Relaxed structures from a DFT study of Mo((CH3)3CN)2(N(CH3)2)2 adsorbed on Mo(111)

They can include metastable forms and reference structures, such as a clean host or a free molecule. Learned potentials proposed many of the starting structures, and made any amorphous part.

A slab (C12H30Mo109N4), relaxed in rev-vdW-DF2 with the first 54 atoms held:
155
Lattice="13.3588 0 0 -6.6794 11.5691 0 0 0 27.5" pbc="T T F"
Mo 0 2.571 6
Mo 4.453 2.571 6
Mo 8.906 2.571 6
Mo -2.226 6.427 6
Mo 2.227 6.427 6
Mo 6.679 6.427 6
Mo -4.453 10.284 6
Mo 0 10.284 6
Mo 4.453 10.284 6
Mo 2.227 1.286 6.909
Mo 6.679 1.286 6.909
Mo 11.132 1.286 6.909
Mo 0 5.142 6.909
Mo 4.453 5.142 6.909
Mo 8.906 5.142 6.909
Mo -2.226 8.998 6.909
Mo 2.226 8.998 6.909
Mo 6.679 8.998 6.909
Mo 0 0 7.818
Mo 4.453 0 7.818
Mo 8.906 0 7.818
Mo -2.227 3.856 7.818
Mo 2.226 3.856 7.818
Mo 6.679 3.856 7.818
Mo -4.453 7.713 7.818
Mo 0 7.713 7.818
Mo 4.453 7.713 7.818
Mo 0 2.571 8.727
Mo 4.453 2.571 8.727
Mo 8.906 2.571 8.727
Mo -2.226 6.427 8.727
Mo 2.227 6.427 8.727
Mo 6.679 6.427 8.727
Mo -4.453 10.284 8.727
Mo 0 10.284 8.727
Mo 4.453 10.284 8.727
Mo 2.227 1.286 9.636
Mo 6.679 1.286 9.636
Mo 11.132 1.286 9.636
Mo 0 5.142 9.636
Mo 4.453 5.142 9.636
Mo 8.906 5.142 9.636
Mo -2.226 8.998 9.636
Mo 2.226 8.998 9.636
Mo 6.679 8.998 9.636
Mo 0 0 10.545
Mo 4.453 0 10.545
Mo 8.906 0 10.545
Mo -2.227 3.856 10.545
Mo 2.226 3.856 10.545
Mo 6.679 3.856 10.545
Mo -4.453 7.713 10.545
Mo 0 7.713 10.545
Mo 4.453 7.713 10.545
Mo -0.001 2.557 11.454
Mo 4.455 2.564 11.46
Mo 8.903 2.563 11.463
Mo -2.221 6.426 11.463
Mo 2.223 6.425 11.463
Mo 6.678 6.431 11.466
Mo -4.462 10.296 11.47
Mo 0.003 10.287 11.453
Mo 4.462 10.295 11.471
Mo 2.22 1.3 12.378
Mo 6.683 1.288 12.378
Mo 11.141 1.297 12.384
Mo 0.001 5.125 12.396
Mo 4.455 5.139 12.386
Mo 8.906 5.141 12.386
Mo -2.226 9.005 12.378
Mo 2.235 9 12.381
Mo 6.679 9.015 12.4
Mo 4.432 0.029 13.285
Mo 8.931 0.025 13.286
Mo 2.226 3.825 13.252
Mo 6.681 3.849 13.294
Mo 11.131 3.822 13.251
Mo -4.447 7.718 13.278
Mo 0.005 7.701 13.269
Mo 4.451 7.711 13.281
Mo -0.002 0.049 13.352
Mo -4.449 10.305 14.222
Mo 0.009 10.287 14.217
Mo 4.456 10.306 14.24
Mo -0.004 2.556 14.303
Mo 4.419 2.572 14.27
Mo 8.954 2.566 14.277
Mo -2.232 6.395 14.261
Mo 2.24 6.382 14.261
Mo 6.686 6.441 14.26
Mo 6.679 1.283 15.012
Mo -0.002 5.139 15.031
Mo 4.454 5.128 15.017
Mo 8.903 5.142 15.008
Mo -2.208 9.003 14.986
Mo 2.223 8.99 14.993
Mo 6.682 9.022 14.998
Mo 2.237 1.288 15.206
Mo 11.119 1.271 15.23
Mo 6.68 3.86 15.729
Mo -4.436 7.715 15.718
Mo -0.001 7.741 15.713
Mo 4.443 7.702 15.715
Mo -2.235 3.996 15.845
Mo -2.073 11.519 15.781
Mo 2.084 11.507 15.786
Mo 2.249 3.933 15.852
Mo 0.009 0.03 15.979
Mo -0.047 2.531 17.049
N 1.546 0.866 17.142
N 11.863 0.874 17.181
H -3.948 9.854 17.313
H 4.048 1.242 17.489
H 5.134 9.769 17.529
H 2.971 10.596 17.485
H 0.804 5.991 17.643
H 9.204 0.803 17.881
N -1.731 3.806 17.902
N 1.567 4.007 17.877
H 10.116 2.314 17.985
H -0.933 5.778 18.053
H -5.553 9.858 18.07
H -2.305 11.126 18.144
H 9.521 3.976 18.184
C -4.523 10.215 18.187
C 3.092 11.468 18.19
C 2.255 0.183 18.29
C 3.785 0.49 18.279
C 1.432 5.408 18.332
H 2.425 5.894 18.33
C 11.28 0.147 18.377
H 2.919 2.476 18.415
C 10.345 3.279 18.427
C 5.196 10.302 18.497
H 3.575 4.118 18.597
C -1.554 5.085 18.619
C 2.672 3.487 18.707
H -2.534 5.576 18.751
H 6.24 10.331 18.821
H -4.094 9.761 19.096
H 2.624 11.118 19.124
H 4.161 0.929 19.215
H 4.636 9.722 19.249
H 1.023 5.463 19.358
H 10.386 3.194 19.526
C 1.624 0.565 19.643
H 12.25 1.7 19.607
H -1.119 4.916 19.622
C 11.538 0.87 19.729
H 1.419 1.638 19.727
H 0.677 0.036 19.783
H 2.393 3.494 19.779
H 10.614 1.275 20.16
H 11.957 0.171 20.467
H 2.291 0.269 20.469

A slab (C12H30Mo109N4), relaxed in rev-vdW-DF2 with the first 54 atoms held:
155
Lattice="13.3588 0 0 -6.6794 11.5691 0 0 0 27.5" pbc="T T F"
Mo 0 2.571 6
Mo 4.453 2.571 6
Mo 8.906 2.571 6
Mo -2.226 6.427 6
Mo 2.227 6.427 6
Mo 6.679 6.427 6
Mo -4.453 10.284 6
Mo 0 10.284 6
Mo 4.453 10.284 6
Mo 2.227 1.286 6.909
Mo 6.679 1.286 6.909
Mo 11.132 1.286 6.909
Mo 0 5.142 6.909
Mo 4.453 5.142 6.909
Mo 8.906 5.142 6.909
Mo -2.226 8.998 6.909
Mo 2.226 8.998 6.909
Mo 6.679 8.998 6.909
Mo 0 0 7.818
Mo 4.453 0 7.818
Mo 8.906 0 7.818
Mo -2.227 3.856 7.818
Mo 2.226 3.856 7.818
Mo 6.679 3.856 7.818
Mo -4.453 7.713 7.818
Mo 0 7.713 7.818
Mo 4.453 7.713 7.818
Mo 0 2.571 8.727
Mo 4.453 2.571 8.727
Mo 8.906 2.571 8.727
Mo -2.226 6.427 8.727
Mo 2.227 6.427 8.727
Mo 6.679 6.427 8.727
Mo -4.453 10.284 8.727
Mo 0 10.284 8.727
Mo 4.453 10.284 8.727
Mo 2.227 1.286 9.636
Mo 6.679 1.286 9.636
Mo 11.132 1.286 9.636
Mo 0 5.142 9.636
Mo 4.453 5.142 9.636
Mo 8.906 5.142 9.636
Mo -2.226 8.998 9.636
Mo 2.226 8.998 9.636
Mo 6.679 8.998 9.636
Mo 0 0 10.545
Mo 4.453 0 10.545
Mo 8.906 0 10.545
Mo -2.227 3.856 10.545
Mo 2.226 3.856 10.545
Mo 6.679 3.856 10.545
Mo -4.453 7.713 10.545
Mo 0 7.713 10.545
Mo 4.453 7.713 10.545
Mo 0.007 2.577 11.458
Mo 4.44 2.572 11.468
Mo 8.91 2.568 11.465
Mo -2.22 6.434 11.469
Mo 2.221 6.411 11.472
Mo 6.675 6.425 11.463
Mo -4.446 10.288 11.461
Mo -0.003 10.278 11.455
Mo 4.456 10.288 11.464
Mo 2.214 1.287 12.367
Mo 6.677 1.281 12.378
Mo 11.146 1.295 12.397
Mo -0.002 5.13 12.381
Mo 4.442 5.129 12.402
Mo 8.905 5.145 12.381
Mo -2.223 8.995 12.383
Mo 2.229 8.988 12.378
Mo 6.684 9 12.386
Mo 0.028 0.016 13.275
Mo 4.424 0.009 13.292
Mo 6.678 3.848 13.285
Mo -2.203 3.885 13.268
Mo -4.449 7.72 13.291
Mo -0.002 7.679 13.291
Mo 4.454 7.709 13.286
Mo 2.236 11.565 13.267
Mo 2.186 3.833 13.355
Mo 4.441 2.556 14.235
Mo 8.936 2.588 14.25
Mo 2.221 6.404 14.247
Mo 0.009 10.279 14.229
Mo 4.494 10.283 14.236
Mo -0.005 2.593 14.28
Mo -2.203 6.387 14.265
Mo 6.667 6.419 14.256
Mo -4.459 10.306 14.262
Mo 6.698 1.273 14.994
Mo 11.131 1.301 15.001
Mo 4.436 5.117 15.013
Mo 8.894 5.147 15
Mo -2.219 8.993 15.014
Mo 2.241 9.002 14.996
Mo 6.689 9.021 15.023
Mo 2.216 1.268 15.168
Mo 0.022 5.16 15.222
Mo 6.685 3.839 15.723
Mo 4.463 7.715 15.72
Mo 8.895 7.725 15.725
Mo 2.207 11.531 15.727
Mo 0 7.863 15.79
Mo -2.108 11.495 15.769
Mo 10.969 3.832 15.893
Mo 6.632 11.537 15.855
Mo 2.213 3.791 15.977
Mo -0.031 2.702 17.018
N 2.054 1.966 17.132
H -2.174 5.518 17.078
N 0.73 4.698 17.171
H 10.39 1.153 17.355
H 4.808 1.859 17.442
H 1.281 7.477 17.461
H 4.009 10.915 17.486
H 3.062 5.971 17.594
H -4.314 11.005 17.646
N 12.422 0.575 17.724
C 10.968 0.352 17.876
H -0.482 7.015 17.889
N -1.816 3.553 17.992
H -2.587 11.283 17.983
C -2.23 4.961 18.069
C 0.587 6.973 18.19
C 2.832 1.507 18.333
C 4.233 2.143 18.345
H 4.199 3.241 18.35
C -3.624 11.54 18.313
H 10.094 5.042 18.44
C 1.072 5.529 18.386
C 2.599 5.62 18.535
H -1.576 5.564 18.711
H 5.963 10.275 18.734
H -5.917 11.26 18.672
H 3.034 4.647 18.796
C 6.357 11.307 18.778
H 10.648 0.38 18.933
H 0.68 7.566 19.114
H 4.794 1.8 19.23
H 9.978 2.716 19.2
C 11.06 2.933 19.242
H 2.864 6.329 19.338
H -3.683 11.095 19.32
H 11.612 2.019 19.469
H 1.067 1.662 19.642
C 2.132 1.932 19.635
H 0.182 3.925 19.605
C 0.507 4.966 19.72
H 12.81 0.139 19.788
H 2.206 3.016 19.771
H 11.229 3.63 20.081
H -0.345 5.549 20.096
H 2.613 1.454 20.503
H 1.276 4.995 20.505

A slab (C12H30Mo109N4), relaxed in rev-vdW-DF2 with the first 54 atoms held:
155
Lattice="13.3588 0 0 -6.6794 11.5691 0 0 0 27.5" pbc="T T F"
Mo 0 2.571 6
Mo 4.453 2.571 6
Mo 8.906 2.571 6
Mo -2.226 6.427 6
Mo 2.227 6.427 6
Mo 6.679 6.427 6
Mo -4.453 10.284 6
Mo 0 10.284 6
Mo 4.453 10.284 6
Mo 2.227 1.286 6.909
Mo 6.679 1.286 6.909
Mo 11.132 1.286 6.909
Mo 0 5.142 6.909
Mo 4.453 5.142 6.909
Mo 8.906 5.142 6.909
Mo -2.226 8.998 6.909
Mo 2.226 8.998 6.909
Mo 6.679 8.998 6.909
Mo 0 0 7.818
Mo 4.453 0 7.818
Mo 8.906 0 7.818
Mo -2.227 3.856 7.818
Mo 2.226 3.856 7.818
Mo 6.679 3.856 7.818
Mo -4.453 7.713 7.818
Mo 0 7.713 7.818
Mo 4.453 7.713 7.818
Mo 0 2.571 8.727
Mo 4.453 2.571 8.727
Mo 8.906 2.571 8.727
Mo -2.226 6.427 8.727
Mo 2.227 6.427 8.727
Mo 6.679 6.427 8.727
Mo -4.453 10.284 8.727
Mo 0 10.284 8.727
Mo 4.453 10.284 8.727
Mo 2.227 1.286 9.636
Mo 6.679 1.286 9.636
Mo 11.132 1.286 9.636
Mo 0 5.142 9.636
Mo 4.453 5.142 9.636
Mo 8.906 5.142 9.636
Mo -2.226 8.998 9.636
Mo 2.226 8.998 9.636
Mo 6.679 8.998 9.636
Mo 0 0 10.545
Mo 4.453 0 10.545
Mo 8.906 0 10.545
Mo -2.227 3.856 10.545
Mo 2.226 3.856 10.545
Mo 6.679 3.856 10.545
Mo -4.453 7.713 10.545
Mo 0 7.713 10.545
Mo 4.453 7.713 10.545
Mo 8.898 2.575 11.45
Mo -0.005 2.566 11.467
Mo 4.464 2.574 11.47
Mo -2.236 6.421 11.469
Mo 2.227 6.427 11.464
Mo 6.682 6.417 11.47
Mo -4.457 10.286 11.455
Mo 0.001 10.295 11.469
Mo 4.454 10.29 11.467
Mo 2.228 1.29 12.375
Mo 6.683 1.307 12.381
Mo 11.125 1.29 12.372
Mo 0.006 5.14 12.38
Mo 4.443 5.148 12.353
Mo 8.889 5.128 12.381
Mo -2.227 8.998 12.371
Mo 2.231 8.995 12.38
Mo 6.676 8.994 12.376
Mo 4.472 0.018 13.282
Mo 8.902 0.015 13.301
Mo 13.333 0.015 13.306
Mo 2.241 3.849 13.296
Mo 6.673 3.86 13.34
Mo 11.118 3.853 13.3
Mo -0.005 7.716 13.291
Mo 4.466 7.705 13.296
Mo 8.9 7.687 13.282
Mo 8.914 2.567 14.219
Mo -2.242 6.41 14.223
Mo -4.455 10.284 14.213
Mo 0.007 10.306 14.223
Mo -0.019 2.57 14.255
Mo 4.487 2.587 14.252
Mo 2.256 6.41 14.25
Mo 6.682 6.389 14.254
Mo 4.443 10.302 14.257
Mo 2.227 1.27 15.008
Mo 0.028 5.157 15.001
Mo -2.235 9.002 14.997
Mo 2.227 8.968 15.002
Mo 6.692 9.005 15.008
Mo 4.429 5.157 15.073
Mo 6.659 1.292 15.158
Mo 11.139 1.282 15.179
Mo 8.891 5.158 15.158
Mo -0.02 7.725 15.73
Mo 2.149 3.788 15.763
Mo -2.148 3.992 15.822
Mo -4.466 7.842 15.786
Mo 4.472 7.814 15.762
Mo 2.146 11.436 15.825
Mo -6.6 11.523 15.78
Mo -2.344 11.512 15.786
Mo 6.615 3.892 15.957
Mo 8.887 2.585 16.709
N 7.608 0.952 17.12
N 9.668 4.508 17.119
N 5.033 4.801 17.174
N 10.88 1.433 17.434
H 3.883 3.029 17.393
H 6.011 6.671 17.414
H -3.327 7.244 17.514
H -1.233 10.823 17.501
H 4.958 1.069 17.612
H 8.227 6.722 17.616
H -1.186 3.153 17.674
H 3.353 11.025 17.681
C 4.084 3.979 17.929
C 5.287 6.022 17.945
C 10.781 0.149 18.124
C 5.458 0.201 18.107
H -0.451 1.61 18.091
C 11.94 2.163 18.124
H 3.124 4.529 18.091
H 4.337 6.586 18.118
C 9.227 6.739 18.114
H 5.063 11.155 18.082
H -1.54 5.742 18.211
H 0.969 10.065 18.268
C 6.925 0.556 18.387
C 9.686 5.299 18.385
H 4.46 3.719 18.94
H 6.534 2.616 18.966
H 7.731 4.581 19.018
C -2.255 5.398 18.977
H 5.702 5.806 18.952
H 9.125 7.322 19.042
C 0.888 10.874 19.014
H -1.778 11.552 19.032
H 10.512 0.287 19.193
H 11.681 2.336 19.19
C 6.965 1.701 19.401
H -1.915 4.434 19.371
C 8.751 4.673 19.422
H 1.887 11.09 19.41
H 8.004 1.912 19.691
H 9.11 3.67 19.695
H -2.247 6.121 19.809
H 0.267 10.513 19.85
H 6.402 1.442 20.312
H 8.714 5.284 20.339

A slab (C12H30Mo109N4), relaxed in rev-vdW-DF2 with the first 54 atoms held:
155
Lattice="13.3588 0 0 -6.6794 11.5691 0 0 0 27.5" pbc="T T F"
Mo 0 2.571 6
Mo 4.453 2.571 6
Mo 8.906 2.571 6
Mo -2.226 6.427 6
Mo 2.227 6.427 6
Mo 6.679 6.427 6
Mo -4.453 10.284 6
Mo 0 10.284 6
Mo 4.453 10.284 6
Mo 2.227 1.286 6.909
Mo 6.679 1.286 6.909
Mo 11.132 1.286 6.909
Mo 0 5.142 6.909
Mo 4.453 5.142 6.909
Mo 8.906 5.142 6.909
Mo -2.226 8.998 6.909
Mo 2.226 8.998 6.909
Mo 6.679 8.998 6.909
Mo 0 0 7.818
Mo 4.453 0 7.818
Mo 8.906 0 7.818
Mo -2.227 3.856 7.818
Mo 2.226 3.856 7.818
Mo 6.679 3.856 7.818
Mo -4.453 7.713 7.818
Mo 0 7.713 7.818
Mo 4.453 7.713 7.818
Mo 0 2.571 8.727
Mo 4.453 2.571 8.727
Mo 8.906 2.571 8.727
Mo -2.226 6.427 8.727
Mo 2.227 6.427 8.727
Mo 6.679 6.427 8.727
Mo -4.453 10.284 8.727
Mo 0 10.284 8.727
Mo 4.453 10.284 8.727
Mo 2.227 1.286 9.636
Mo 6.679 1.286 9.636
Mo 11.132 1.286 9.636
Mo 0 5.142 9.636
Mo 4.453 5.142 9.636
Mo 8.906 5.142 9.636
Mo -2.226 8.998 9.636
Mo 2.226 8.998 9.636
Mo 6.679 8.998 9.636
Mo 0 0 10.545
Mo 4.453 0 10.545
Mo 8.906 0 10.545
Mo -2.227 3.856 10.545
Mo 2.226 3.856 10.545
Mo 6.679 3.856 10.545
Mo -4.453 7.713 10.545
Mo 0 7.713 10.545
Mo 4.453 7.713 10.545
Mo 2.229 6.423 11.45
Mo 0.003 2.573 11.467
Mo 4.45 2.56 11.471
Mo 8.9 2.569 11.467
Mo -2.23 6.433 11.464
Mo 6.687 6.434 11.47
Mo -4.444 10.28 11.453
Mo -0.011 10.287 11.467
Mo 4.459 10.28 11.464
Mo 2.222 1.277 12.373
Mo 6.673 1.28 12.396
Mo 11.125 1.288 12.387
Mo -0.004 5.133 12.368
Mo 4.459 5.132 12.375
Mo 8.908 5.132 12.353
Mo -2.237 9 12.368
Mo 2.225 8.999 12.377
Mo 6.699 9 12.403
Mo 0.016 0.016 13.264
Mo 2.217 3.832 13.278
Mo 6.687 3.862 13.295
Mo 11.121 3.864 13.297
Mo -4.423 7.712 13.332
Mo -0.019 7.716 13.272
Mo 4.471 7.717 13.282
Mo -2.251 11.559 13.337
Mo 2.23 11.557 13.294
Mo 4.449 2.557 14.232
Mo -2.228 6.439 14.225
Mo 2.23 6.427 14.207
Mo 6.721 6.419 14.24
Mo -4.464 10.316 14.241
Mo -0.005 10.258 14.238
Mo 0.008 2.528 14.276
Mo 8.891 2.593 14.258
Mo 4.48 10.293 14.261
Mo 6.674 1.27 15.01
Mo 11.112 1.301 15.015
Mo 0.01 5.139 15.004
Mo 4.447 5.146 14.997
Mo 2.231 8.976 15.006
Mo 8.904 5.143 15.073
Mo -2.197 8.968 15.133
Mo 6.714 8.955 15.055
Mo 2.263 1.333 15.194
Mo 4.435 7.689 15.726
Mo 2.22 11.54 15.729
Mo -2.147 3.82 15.766
Mo 6.593 3.825 15.76
Mo 2.189 4.006 15.787
Mo 0.12 7.607 15.783
Mo 6.517 11.525 15.836
Mo 8.896 7.71 15.922
Mo -2.196 11.526 15.951
Mo -4.422 10.453 16.783
N 3.006 0.928 17.143
N -2.49 9.644 17.085
N 8.883 5.858 17.156
H -2.38 5.554 17.341
H 5.037 2.746 17.516
H 6.787 5.986 17.451
H -1.289 7.292 17.478
H 3.159 3.858 17.693
H 0.045 8.58 17.736
H 1.509 2.997 17.8
N 7.037 10.863 17.826
C 10.033 5.309 17.877
H 9.935 4.202 17.997
C 7.682 5.586 17.954
H 6.717 8.774 17.981
H 0.297 1.41 18.071
H 7.552 4.485 18.123
C -0.876 8.087 18.144
C 2.519 3.121 18.25
C 3.277 1.783 18.346
C 4.768 2.166 18.419
C -1.925 9.181 18.381
H -0.429 10.754 18.432
H 5.431 1.293 18.463
C 6.475 9.697 18.528
C -0.064 0.497 18.569
H 12.192 0.543 18.625
H 5.373 9.782 18.607
H -3.601 7.838 18.757
H -3.223 5.717 18.903
H 7.748 6.042 18.965
H -0.559 7.599 19.079
C -1.193 10.32 19.1
H 2.374 3.597 19.233
H 4.955 2.792 19.309
C -3.054 8.643 19.272
H -1.888 11.103 19.41
H 2.663 0.007 19.487
H -3.778 9.442 19.499
H 0.323 0.486 19.602
H 6.889 9.626 19.554
C 2.881 1.068 19.669
H -0.686 9.938 20.001
H 1.989 1.52 20.12
H -2.66 8.258 20.227
H 3.687 1.133 20.414
